Relaxed crystal structures

LaPt3Ga4 (P4/mmm), relaxed in r2SCAN:
{"group": "P4/mmm", "cell": {"a": 4.246, "c": 8.397}, "sites": [["La", "1a", 0, 0, 0], ["Pt", "1b", 0, 0, 0.5], ["Pt", "2h", 0.5, 0.5, 0.1618], ["Ga", "4i", 0, 0.5, 0.3279]]}

LaGa2 (P6/mmm), relaxed in revTPSS:
{"group": "P6/mmm", "cell": {"a": 4.289, "c": 4.376}, "sites": [["La", "1a", 0, 0, 0], ["Ga", "2d", "1/3", "2/3", 0.5]]}

LaPt (I41/amd), relaxed in r2SCAN:
{"group": "I4_1/amd", "origin": 2, "cell": {"a": 4.179, "c": 23.249}, "sites": [["La", "8e", 0, 0.25, 0.1811], ["Pt", "8e", 0, 0.25, 0.047]]}

La3Pt4 (Immm), relaxed in r2SCAN:
{"group": "Immm", "cell": {"a": 4.256, "b": 19.921, "c": 4.03}, "sites": [["La", "2a", 0, 0, 0], ["La", "4h", 0, 0.3159, 0.5], ["Pt", "4g", 0, 0.4337, 0], ["Pt", "4h", 0, 0.1588, 0.5]]}

LaPt (Pnma), relaxed in r2SCAN:
{"group": "Pnma", "cell": {"a": 15.066, "b": 4.576, "c": 5.867}, "sites": [["La", "4c", 0.216, 0.25, 0.5317], ["La", "4c", 0.9669, 0.25, 0.7594], ["Pt", "4c", 0.1486, 0.25, 0.0477], ["Pt", "4c", 0.898, 0.25, 0.2736]]}

LaPt (P63/mmc), relaxed in r2SCAN:
{"group": "P6_3/mmc", "cell": {"a": 4.625, "c": 5.742}, "sites": [["Pt", "2a", 0, 0, 0], ["La", "2c", "1/3", "2/3", 0.25]]}
